Relaxed crystal structures

MnSi2Bi (P4/nmm), relaxed in r2SCAN+rVV10:
{"group": "P4/nmm", "origin": 2, "cell": {"a": 3.077, "c": 15.317}, "sites": [["Mn", "2c", 0.25, 0.25, 0.1191], ["Si", "2c", 0.25, 0.25, 0.798], ["Si", "2c", 0.25, 0.25, 0.9573], ["Bi", "2c", 0.25, 0.25, 0.6195]]}

MnSi2 (Fddd), relaxed in r2SCAN+rVV10:
{"group": "Fddd", "origin": 2, "cell": {"a": 7.469, "b": 4.254, "c": 8.733}, "sites": [["Mn", "8a", 0.125, 0.125, 0.125], ["Si", "16e", 0.4574, 0.125, 0.125]]}

MnSi2Bi (P2/m), relaxed in r2SCAN+rVV10:
{"group": "P2/m", "cell": {"a": 58.074, "b": 3.051, "c": 7.816, "beta": 86.02}, "sites": [["Mn", "2m", 0.0217, 0, 0.9139], ["Mn", "2m", 0.0708, 0, 0.7545], ["Mn", "2m", 0.1172, 0, 0.5759], ["Mn", "2m", 0.164, 0, 0.425], ["Mn", "2m", 0.21, 0, 0.2644], ["Mn", "2n", 0.1657, 0.5, -0.0702], ["Mn", "2n", 0.1165, 0.5, 0.0902], ["Mn", "2n", 0.0702, 0.5, 0.2681], ["Mn", "2n", 0.0233, 0.5, 0.4228], ["Mn", "2n", 0.2099, 0.5, 0.7613], ["Si", "2m", 0.1096, 0, 0.8674], ["Si", "2n", 0.078, 0.5, -0.0238], ["Si", "2m", 0.0457, 0, 0.1429], ["Si", "2n", 0.1422, 0.5, 0.6962], ["Si", "2m", 0.1779, 0, 0.7088], ["Si", "2n", 0.0097, 0.5, 0.1356], ["Si", "2m", 0.0078, 0, 0.6376], ["Si", "2n", 0.179, 0.5, 0.2103], ["Si", "2m", 0.1467, 0, 0.1201], ["Si", "2n", 0.0403, 0.5, 0.7232], ["Si", "2m", 0.0537, 0, 0.4717], ["Si", "2n", 0.1336, 0.5, 0.3725], ["Si", "2m", 0.1005, 0, 0.2969], ["Si", "2n", 0.0867, 0.5, 0.5482], ["Si", "2m", 0.1963, 0, -0.0188], ["Si", "2n", 0.1957, 0.5, 0.4845], ["Si", "2m", 0.229, 0, 0.5424], ["Si", "2n", 0.2296, 0.5, 0.0383], ["Si", "2n", 0.2445, 0.5, 0.3105], ["Si", "2m", 0.2453, 0, 0.8091], ["Bi", "2m", 0.2891, 0, 0.195], ["Bi", "2n", 0.2895, 0.5, 0.7966], ["Bi", "2m", 0.3253, 0, 0.4839], ["Bi", "2m", 0.3454, 0, 0.0651], ["Bi", "2m", 0.3719, 0, 0.6908], ["Bi", "2m", 0.3917, 0, 0.2757], ["Bi", "2m", 0.4193, 0, 0.9005], ["Bi", "2m", 0.4387, 0, 0.4818], ["Bi", "2m", 0.4663, 0, 0.1078], ["Bi", "2m", 0.4867, 0, 0.6887]]}

MnSi2Bi (P-1), relaxed in r2SCAN+rVV10:
{"group": "P-1", "cell": {"a": 4.437, "b": 7.751, "c": 42.269, "alpha": 85.04, "beta": 92.52, "gamma": 89.94}, "sites": [["Mn", "2i", 0.3661, 0.617, 0.0211], ["Mn", "2i", 0.8657, 0.8625, 0.0209], ["Mn", "2i", 0.6119, 0.0944, 0.066], ["Mn", "2i", 0.1125, 0.3483, 0.0656], ["Mn", "2i", 0.8897, 0.5721, 0.1116], ["Mn", "2i", 0.3879, 0.8261, 0.1119], ["Mn", "2i", 0.155, 0.0558, 0.1557], ["Mn", "2i", 0.6609, 0.3012, 0.1572], ["Mn", "2i", 0.4159, 0.5343, 0.1977], ["Mn", "2i", 0.9028, 0.7856, 0.195], ["Si", "2i", 0.8851, 0.1877, 0.0237], ["Si", "2i", 0.384, 0.2883, 0.0234], ["Si", "2i", 0.8627, 0.5255, 0.0245], ["Si", "2i", 0.362, 0.9526, 0.0248], ["Si", "2i", 0.1112, 0.0444, 0.083], ["Si", "2i", 0.6129, 0.3972, 0.0789], ["Si", "2i", 0.1725, 0.6636, 0.0694], ["Si", "2i", 0.6747, 0.7802, 0.0699], ["Si", "2i", 0.6084, 0.0926, 0.1218], ["Si", "2i", 0.1012, 0.2979, 0.1214], ["Si", "2i", 0.4001, 0.547, 0.1354], ["Si", "2i", 0.8915, 0.8261, 0.1364], ["Si", "2i", 0.6534, 0.0422, 0.1871], ["Si", "2i", 0.1718, 0.2825, 0.187], ["Si", "2i", 0.9151, 0.5474, 0.1682], ["Si", "2i", 0.405, 0.7963, 0.1687], ["Si", "2i", 0.1618, 0.0073, 0.2187], ["Si", "2i", 0.6775, 0.2801, 0.2203], ["Si", "2i", 0.9875, 0.5381, 0.2298], ["Si", "2i", 0.5121, 0.7569, 0.2325], ["Bi", "2i", 0.404, 0.1271, 0.2823], ["Bi", "2i", 0.8906, 0.6214, 0.2914], ["Bi", "2i", 0.4135, 0.4187, 0.3278], ["Bi", "2i", 0.9126, 0.963, 0.3257], ["Bi", "2i", 0.4524, 0.7336, 0.3818], ["Bi", "2i", 0.9397, 0.2304, 0.3848], ["Bi", "2i", 0.456, 0.0412, 0.4234], ["Bi", "2i", 0.9663, 0.5562, 0.4224], ["Bi", "2i", 0.4978, 0.3439, 0.4798], ["Bi", "2i", -0.0129, 0.8394, 0.4807]]}

MnSi2Bi (P2/m), relaxed in r2SCAN+rVV10:
{"group": "P2/m", "cell": {"a": 4.406, "b": 4.395, "c": 71.224, "beta": 87.2}, "sites": [["Mn", "2m", 0.2298, 0, 0.0256], ["Mn", "2n", 0.7298, 0.5, 0.0256], ["Mn", "2m", 0.6894, 0, 0.0767], ["Mn", "2n", 0.1894, 0.5, 0.0767], ["Mn", "2m", 0.149, 0, 0.1277], ["Mn", "2n", 0.6491, 0.5, 0.1277], ["Mn", "2m", 0.6086, 0, 0.1788], ["Mn", "2n", 0.1087, 0.5, 0.1788], ["Mn", "2m", 0.0688, 0, 0.23], ["Mn", "2n", 0.5676, 0.5, 0.23], ["Si", "2m", 0.743, 0, 0.0089], ["Si", "2n", 0.243, 0.5, 0.0089], ["Si", "2m", 0.7166, 0, 0.0422], ["Si", "2n", 0.2166, 0.5, 0.0422], ["Si", "2m", 0.2025, 0, 0.06], ["Si", "2n", 0.7026, 0.5, 0.06], ["Si", "2m", 0.1762, 0, 0.0933], ["Si", "2n", 0.6763, 0.5, 0.0933], ["Si", "2m", 0.6621, 0, 0.1111], ["Si", "2n", 0.1622, 0.5, 0.1111], ["Si", "2m", 0.6358, 0, 0.1445], ["Si", "2n", 0.1359, 0.5, 0.1445], ["Si", "2m", 0.1217, 0, 0.1623], ["Si", "2n", 0.6218, 0.5, 0.1623], ["Si", "2m", 0.0954, 0, 0.1956], ["Si", "2n", 0.5954, 0.5, 0.1956], ["Si", "2m", 0.5814, 0, 0.2136], ["Si", "2n", 0.0809, 0.5, 0.2136], ["Si", "2m", 0.5552, 0, 0.2476], ["Si", "2n", 0.0539, 0.5, 0.2477], ["Bi", "2m", 0.5098, 0, 0.2861], ["Bi", "2n", 0.032, 0.5, 0.2863], ["Bi", "2m", 0.86, 0, 0.3322], ["Bi", "2n", 0.3921, 0.5, 0.3422], ["Bi", "2m", 0.8664, 0, 0.3761], ["Bi", "2n", 0.3212, 0.5, 0.3857], ["Bi", "2m", 0.821, 0, 0.4261], ["Bi", "2n", 0.3465, 0.5, 0.4356], ["Bi", "2m", 0.8093, 0, 0.4698], ["Bi", "2n", 0.2676, 0.5, 0.4797]]}

MnSi2Bi (P4/mmm), relaxed in r2SCAN+rVV10:
{"group": "P4/mmm", "cell": {"a": 3.125, "c": 132.429}, "sites": [["Mn", "1a", 0, 0, 0], ["Mn", "2h", 0.5, 0.5, 0.0274], ["Mn", "2g", 0, 0, 0.0548], ["Mn", "2h", 0.5, 0.5, 0.0823], ["Mn", "2g", 0, 0, 0.1097], ["Mn", "2h", 0.5, 0.5, 0.1371], ["Mn", "2g", 0, 0, 0.1645], ["Mn", "2h", 0.5, 0.5, 0.1919], ["Mn", "2g", 0, 0, 0.2193], ["Mn", "2h", 0.5, 0.5, 0.2468], ["Si", "2h", 0.5, 0.5, 0.0089], ["Si", "2g", 0, 0, 0.0185], ["Si", "2g", 0, 0, 0.0364], ["Si", "2h", 0.5, 0.5, 0.0459], ["Si", "2h", 0.5, 0.5, 0.0638], ["Si", "2g", 0, 0, 0.0733], ["Si", "2g", 0, 0, 0.0912], ["Si", "2h", 0.5, 0.5, 0.1007], ["Si", "2h", 0.5, 0.5, 0.1186], ["Si", "2g", 0, 0, 0.1282], ["Si", "2g", 0, 0, 0.1461], ["Si", "2h", 0.5, 0.5, 0.1556], ["Si", "2h", 0.5, 0.5, 0.1735], ["Si", "2g", 0, 0, 0.183], ["Si", "2g", 0, 0, 0.2009], ["Si", "2h", 0.5, 0.5, 0.2104], ["Si", "2h", 0.5, 0.5, 0.2283], ["Si", "2g", 0, 0, 0.238], ["Si", "2g", 0, 0, 0.2563], ["Bi", "2g", 0, 0, 0.277], ["Bi", "2h", 0.5, 0.5, 0.3033], ["Bi", "2h", 0.5, 0.5, 0.3269], ["Bi", "2h", 0.5, 0.5, 0.3522], ["Bi", "2h", 0.5, 0.5, 0.3766], ["Bi", "2h", 0.5, 0.5, 0.4014], ["Bi", "2h", 0.5, 0.5, 0.426], ["Bi", "2h", 0.5, 0.5, 0.4507], ["Bi", "2h", 0.5, 0.5, 0.4753], ["Bi", "1d", 0.5, 0.5, 0.5]]}

MnSi2Bi (Cmcm), relaxed in r2SCAN+rVV10:
{"group": "Cmcm", "cell": {"a": 3.877, "b": 19.732, "c": 3.735}, "sites": [["Bi", "4c", 0, 0.1065, 0.25], ["Mn", "4c", 0, 0.3333, 0.25], ["Si", "4c", 0, 0.4628, 0.25], ["Si", "4c", 0, 0.7511, 0.25]]}

MnSi2 (I4/mmm), relaxed in r2SCAN+rVV10:
{"group": "I4/mmm", "cell": {"a": 3.085, "c": 7.296}, "sites": [["Mn", "2a", 0, 0, 0], ["Si", "4e", 0, 0, 0.3375]]}

MnSi2Bi (C2/m), relaxed in r2SCAN+rVV10:
{"group": "C2/m", "cell": {"a": 7.321, "b": 4.36, "c": 87.338, "beta": 89.77}, "sites": [["Mn", "4i", 0.2494, 0, 0.0125], ["Mn", "4i", 0.7482, 0, 0.0374], ["Mn", "4i", 0.247, 0, 0.0624], ["Mn", "4i", 0.7457, 0, 0.0873], ["Mn", "4i", 0.2445, 0, 0.1123], ["Mn", "4i", 0.7433, 0, 0.1372], ["Mn", "4i", 0.2421, 0, 0.1622], ["Mn", "4i", 0.7409, 0, 0.1871], ["Mn", "4i", 0.2396, 0, 0.2121], ["Mn", "4i", 0.7384, 0, 0.2364], ["Si", "4i", 0.5871, 0, 0.0125], ["Si", "4i", 0.9117, 0, 0.0125], ["Si", "4i", 0.0859, 0, 0.0374], ["Si", "4i", 0.4105, 0, 0.0374], ["Si", "4i", 0.5847, 0, 0.0624], ["Si", "4i", 0.9092, 0, 0.0624], ["Si", "4i", 0.0835, 0, 0.0873], ["Si", "4i", 0.408, 0, 0.0873], ["Si", "4i", 0.5822, 0, 0.1123], ["Si", "4i", 0.9068, 0, 0.1123], ["Si", "4i", 0.081, 0, 0.1372], ["Si", "4i", 0.4056, 0, 0.1372], ["Si", "4i", 0.5798, 0, 0.1622], ["Si", "4i", 0.9044, 0, 0.1622], ["Si", "4i", 0.0784, 0, 0.1872], ["Si", "4i", 0.4032, 0, 0.1872], ["Si", "4i", 0.5768, 0, 0.2122], ["Si", "4i", 0.9028, 0, 0.2122], ["Si", "4i", 0.0746, 0, 0.2373], ["Si", "4i", 0.4019, 0, 0.2372], ["Bi", "4i", 0.735, 0, 0.2672], ["Bi", "4i", 0.391, 0, 0.2916], ["Bi", "4i", 1.0528, 0, 0.3133], ["Bi", "4i", 0.71, 0, 0.3407], ["Bi", "4i", 0.3721, 0, 0.3611], ["Bi", "4i", 1.03, 0, 0.3902], ["Bi", "4i", 0.692, 0, 0.4101], ["Bi", "4i", 0.3498, 0, 0.4401], ["Bi", "4i", 1.0118, 0, 0.4598], ["Bi", "4i", 0.669, 0, 0.4902]]}

MnSi2Bi (P1), relaxed in r2SCAN+rVV10:
{"group": "P1", "cell": {"a": 6.975, "b": 6.975, "c": 61.519, "alpha": 89.75, "beta": 89.67, "gamma": 74.48}, "sites": [["Mn", "1a", 0, 0, 0], ["Mn", "1a", 0.0003, 0.2333, 0.7485], ["Mn", "1a", 0.0391, 0.2809, 0.9442], ["Mn", "1a", 0.0612, 0.8041, 0.9021], ["Mn", "1a", 0.1061, 0.0918, 0.706], ["Mn", "1a", 0.12, 0.6136, 0.7485], ["Mn", "1a", 0.1493, 0.3783, 0.5524], ["Mn", "1a", 0.1646, 0.6557, 0.9441], ["Mn", "1a", 0.1878, 0.1774, 0.9021], ["Mn", "1a", 0.2228, 0.4648, 0.8461], ["Mn", "1a", 0.2477, 0.9817, 0.8037], ["Mn", "1a", 0.2664, 0.7633, 0.5523], ["Mn", "1a", 0.304, 0.0404, 0.608], ["Mn", "1a", 0.3226, 0.5606, 0.65], ["Mn", "1a", 0.3497, 0.8379, 0.8461], ["Mn", "1a", 0.3674, 0.3621, 0.8037], ["Mn", "1a", 0.3779, 0.1163, 0.0004], ["Mn", "1a", 0.4299, 0.4146, 0.6079], ["Mn", "1a", 0.4494, 0.9341, 0.65], ["Mn", "1a", 0.4791, 0.2186, 0.706], ["Mn", "1a", 0.4986, 0.4972, 0.9998], ["Mn", "1a", 0.5003, 0.7333, 0.7485], ["Mn", "1a", 0.5387, 0.7816, 0.9443], ["Mn", "1a", 0.5615, 0.3035, 0.9022], ["Mn", "1a", 0.606, 0.5918, 0.706], ["Mn", "1a", 0.62, 0.1136, 0.7485], ["Mn", "1a", 0.6522, 0.8799, 0.5522], ["Mn", "1a", 0.6638, 0.155, 0.9444], ["Mn", "1a", 0.6876, 0.6773, 0.9022], ["Mn", "1a", 0.7228, 0.9647, 0.8462], ["Mn", "1a", 0.7477, 0.4817, 0.8037], ["Mn", "1a", 0.7686, 0.2576, 0.5517], ["Mn", "1a", 0.8033, 0.5397, 0.6077], ["Mn", "1a", 0.8227, 0.0607, 0.6501], ["Mn", "1a", 0.8497, 0.3379, 0.8462], ["Mn", "1a", 0.8674, 0.8621, 0.8037], ["Mn", "1a", 0.8835, 0.6141, 0.9999], ["Mn", "1a", 0.9292, 0.915, 0.6079], ["Mn", "1a", 0.9488, 0.4345, 0.65], ["Mn", "1a", 0.9792, 0.7186, 0.706], ["Si", "1a", 0.0136, 0.5027, 0.914], ["Si", "1a", 0.0231, 0.7061, 0.6682], ["Si", "1a", 0.0249, 0.0118, 0.8342], ["Si", "1a", 0.0365, 0.5688, 0.7858], ["Si", "1a", 0.0713, 0.2681, 0.9825], ["Si", "1a", 0.0713, 0.3136, 0.816], ["Si", "1a", 0.076, 0.7629, 0.8644], ["Si", "1a", 0.0852, 0.0896, 0.5413], ["Si", "1a", 0.094, 0.1351, 0.6682], ["Si", "1a", 0.1034, 0.5876, 0.6196], ["Si", "1a", 0.1474, 0.1916, 0.8644], ["Si", "1a", 0.1478, 0.6937, 0.9823], ["Si", "1a", 0.1489, 0.8874, 0.6381], ["Si", "1a", 0.1522, 0.3931, 0.718], ["Si", "1a", 0.157, 0.3379, 0.5897], ["Si", "1a", 0.199, 0.6859, 0.816], ["Si", "1a", 0.2057, 0.9012, 0.7663], ["Si", "1a", 0.2092, 0.432, 0.0109], ["Si", "1a", 0.2125, 0.9561, 0.9325], ["Si", "1a", 0.2278, 0.7695, 0.5897], ["Si", "1a", 0.2635, 0.4501, 0.8839], ["Si", "1a", 0.2761, 0.2603, 0.6381], ["Si", "1a", 0.2802, 0.765, 0.718], ["Si", "1a", 0.2875, 0.3194, 0.7663], ["Si", "1a", 0.3106, 0.8221, 0.0112], ["Si", "1a", 0.325, 0.0658, 0.7361], ["Si", "1a", 0.3342, 0.5177, 0.6878], ["Si", "1a", 0.3341, 0.8792, 0.8839], ["Si", "1a", 0.3396, 0.3294, 0.9325], ["Si", "1a", 0.3447, 0.0264, 0.5699], ["Si", "1a", 0.3865, 0.6299, 0.914], ["Si", "1a", 0.3916, 0.079, 0.9624], ["Si", "1a", 0.3969, 0.1398, 0.8342], ["Si", "1a", 0.4054, 0.9463, 0.6878], ["Si", "1a", 0.4126, 0.4572, 0.5696], ["Si", "1a", 0.4527, 0.4381, 0.7361], ["Si", "1a", 0.4547, 0.6505, 0.7858], ["Si", "1a", 0.4608, 0.5074, 0.9625], ["Si", "1a", 0.475, 0.1914, 0.541], ["Si", "1a", 0.4763, 0.7148, 0.6196], ["Si", "1a", 0.5132, 0.0025, 0.914], ["Si", "1a", 0.5232, 0.2057, 0.6682], ["Si", "1a", 0.525, 0.5118, 0.8342], ["Si", "1a", 0.5365, 0.0688, 0.7858], ["Si", "1a", 0.5713, 0.8136, 0.816], ["Si", "1a", 0.5763, 0.2628, 0.8644], ["Si", "1a", 0.5776, 0.594, 0.5409], ["Si", "1a", 0.5784, 0.7617, 0.9825], ["Si", "1a", 0.5942, 0.635, 0.6682], ["Si", "1a", 0.6036, 0.0876, 0.6197], ["Si", "1a", 0.6475, 0.6916, 0.8644], ["Si", "1a", 0.6486, 0.387, 0.6382], ["Si", "1a", 0.6522, 0.893, 0.718], ["Si", "1a", 0.6529, 0.1905, 0.9827], ["Si", "1a", 0.6581, 0.8397, 0.5897], ["Si", "1a", 0.699, 0.1859, 0.816], ["Si", "1a", 0.7057, 0.4012, 0.7663], ["Si", "1a", 0.7126, 0.4559, 0.9326], ["Si", "1a", 0.7134, 0.9245, 0.0112], ["Si", "1a", 0.7286, 0.2688, 0.5897], ["Si", "1a", 0.7634, 0.9502, 0.884], ["Si", "1a", 0.7762, 0.7604, 0.6381], ["Si", "1a", 0.7802, 0.265, 0.718], ["Si", "1a", 0.7875, 0.8194, 0.7663], ["Si", "1a", 0.8097, 0.3291, 0.0112], ["Si", "1a", 0.825, 0.5658, 0.7361], ["Si", "1a", 0.8343, 0.0176, 0.6878], ["Si", "1a", 0.8345, 0.3791, 0.884], ["Si", "1a", 0.8398, 0.8289, 0.9325], ["Si", "1a", 0.8414, 0.5315, 0.5694], ["Si", "1a", 0.8866, 0.1301, 0.9141], ["Si", "1a", 0.8923, 0.5782, 0.9624], ["Si", "1a", 0.8969, 0.6398, 0.8342], ["Si", "1a", 0.9054, 0.4465, 0.6878], ["Si", "1a", 0.9191, 0.9499, 0.5696], ["Si", "1a", 0.9527, 0.9381, 0.7361], ["Si", "1a", 0.9547, 0.1505, 0.7858], ["Si", "1a", 0.9625, 0.0085, 0.9625], ["Si", "1a", 0.9769, 0.2146, 0.6197], ["Si", "1a", 0.9822, 0.6903, 0.5409], ["Bi", "1a", 0.001, 0.1069, 0.4031], ["Bi", "1a", 0.0026, 0.614, 0.251], ["Bi", "1a", 0.0037, 0.1153, 0.2], ["Bi", "1a", 0.1544, 0.763, 0.3521], ["Bi", "1a", 0.156, 0.2644, 0.3014], ["Bi", "1a", 0.1631, 0.7799, 0.1487], ["Bi", "1a", 0.1645, 0.2842, 0.0997], ["Bi", "1a", 0.21, 0.3189, 0.3498], ["Bi", "1a", 0.2116, 0.8199, 0.3037], ["Bi", "1a", 0.2146, 0.3247, 0.5066], ["Bi", "1a", 0.2185, 0.3351, 0.148], ["Bi", "1a", 0.2197, 0.8382, 0.1002], ["Bi", "1a", 0.2195, 0.8395, 0.5066], ["Bi", "1a", 0.4412, 0.5606, 0.0456], ["Bi", "1a", 0.445, 0.5482, 0.4514], ["Bi", "1a", 0.4457, 0.0508, 0.4046], ["Bi", "1a", 0.447, 0.5582, 0.2483], ["Bi", "1a", 0.4479, 0.0594, 0.2026], ["Bi", "1a", 0.4671, 0.0519, 0.0462], ["Bi", "1a", 0.4992, 0.1036, 0.453], ["Bi", "1a", 0.5008, 0.6065, 0.4029], ["Bi", "1a", 0.5025, 0.1139, 0.251], ["Bi", "1a", 0.504, 0.6152, 0.1999], ["Bi", "1a", 0.6545, 0.2627, 0.352], ["Bi", "1a", 0.6561, 0.7641, 0.3014], ["Bi", "1a", 0.6631, 0.2794, 0.1485], ["Bi", "1a", 0.6643, 0.7837, 0.0997], ["Bi", "1a", 0.7069, 0.3515, 0.5058], ["Bi", "1a", 0.7101, 0.8185, 0.3498], ["Bi", "1a", 0.7116, 0.3196, 0.3036], ["Bi", "1a", 0.7185, 0.8345, 0.1481], ["Bi", "1a", 0.72, 0.3373, 0.1001], ["Bi", "1a", 0.7358, 0.8401, 0.5067], ["Bi", "1a", 0.9453, 0.0487, 0.4515], ["Bi", "1a", 0.9454, 0.5512, 0.4047], ["Bi", "1a", 0.9469, 0.0582, 0.2483], ["Bi", "1a", 0.948, 0.5594, 0.2026], ["Bi", "1a", 0.9552, 0.08, 0.0455], ["Bi", "1a", 0.9566, 0.5637, 0.0455], ["Bi", "1a", 0.9986, 0.6042, 0.4531]]}
